Relaxed structures: Im-3m Mo(100) on P6/mmm TaB2(10-12)

2 cells of Mo(100) on 1 of TaB2(10-12), with [001] along [1-210]; the film is strained by −0.3% and −2.1% in the plane and +0.9% along its normal. The learned potential PET-MAD placed the film on the substrate, for up to three pairs of terminations. DFT then relaxed up to 6 Å on each side of the interface, with the rest of the substrate held and the rest of the film rigid, and the same atoms of each slab alone.

The interface (B16Mo16Ta8), relaxed in r2SCAN+rVV10:
40
Lattice="3.082 0 0 0 6.2812 0 0 0 36" pbc="T T F"
B 0.003 4.449 6.538
B 1.543 5.237 6.792
Ta 1.542 2.974 7.368
B 1.542 0.523 7.592
B 0.001 1.267 8.044
Ta 0.001 5.211 8.724
B 0 2.789 9.153
B 1.541 3.577 9.616
Ta 1.542 1.198 10.049
B 1.541 5.116 10.551
B 0 5.878 11.009
Ta 0 3.489 11.462
B 0.001 1.114 11.928
B 1.541 1.87 12.392
Ta 1.541 5.759 12.857
B 1.541 3.385 13.348
B 0 4.126 13.827
Ta 0.001 1.764 14.254
B 0.001 5.646 14.732
B 1.542 0.14 15.171
Ta 1.542 4.035 15.685
B 1.542 1.692 16.126
B 0.001 2.468 16.669
Ta 0.001 0.108 16.929
Mo 1.542 2.057 18.437
Mo 1.542 4.991 18.656
Mo 0.001 0.421 20.061
Mo 0.001 3.564 20.14
Mo 1.542 1.991 21.667
Mo 1.542 5.152 21.734
Mo 0.001 0.433 23.246
Mo 0.002 3.567 23.262
Mo 1.542 2.002 24.87
Mo 1.542 5.143 24.87
Mo 0.003 0.433 26.42
Mo 0.003 3.573 26.42
Mo 1.545 2.002 28.09
Mo 1.545 5.142 28.09
Mo 0.011 0.435 29.474
Mo 0.011 3.575 29.474

The strained slab of Im-3m Mo(100) alone (Mo16), relaxed in r2SCAN+rVV10:
16
Lattice="3.082 0 0 0 6.2812 0 0 0 24" pbc="T T F"
Mo 1.546 2.017 6.607
Mo 1.546 5.157 6.607
Mo 0.001 0.446 8.004
Mo 0.001 3.586 8.004
Mo 1.542 2.016 9.656
Mo 1.542 5.157 9.656
Mo 0.001 0.446 11.187
Mo 0.001 3.586 11.187
Mo 1.542 2.016 12.803
Mo 1.542 5.157 12.803
Mo 0.003 0.447 14.352
Mo 0.003 3.587 14.352
Mo 1.545 2.016 16.023
Mo 1.545 5.157 16.023
Mo 0.011 0.449 17.407
Mo 0.011 3.589 17.407

The interface (B16Mo16Ta8), relaxed in r2SCAN+rVV10:
40
Lattice="3.082 0 0 0 6.2812 0 0 0 35.84" pbc="T T F"
Ta 3.08 0.583 6.519
B 0.001 4.513 6.865
B 1.542 5.202 7.028
Ta 1.542 2.939 7.792
B 1.541 0.521 8.231
B 0 1.305 8.68
Ta 0.001 5.213 9.163
B 0 2.84 9.623
B 1.541 3.607 10.079
Ta 1.542 1.223 10.533
B 1.541 5.125 11.013
B 0 5.874 11.48
Ta 3.081 3.485 11.957
B 0.002 1.119 12.412
B 1.54 1.875 12.887
Ta 1.546 5.779 13.328
B 1.554 3.403 13.813
B 0.023 4.157 14.305
Ta 3.078 1.778 14.727
B 0.016 5.699 15.252
B 1.546 0.125 15.797
Ta 1.602 4.116 16.071
B 1.415 1.673 16.629
B 2.912 1.709 17.52
Mo 1.364 0.053 18.301
Mo 1.275 3.15 18.481
Mo 2.852 1.569 19.986
Mo 2.843 4.764 19.969
Mo 1.315 0.022 21.555
Mo 1.317 3.181 21.578
Mo 2.861 1.589 23.116
Mo 2.856 4.729 23.119
Mo 1.319 0.016 24.73
Mo 1.319 3.157 24.73
Mo 2.862 1.588 26.28
Mo 2.862 4.728 26.28
Mo 1.322 0.016 27.951
Mo 1.322 3.157 27.951
Mo 2.87 1.59 29.335
Mo 2.87 4.73 29.335
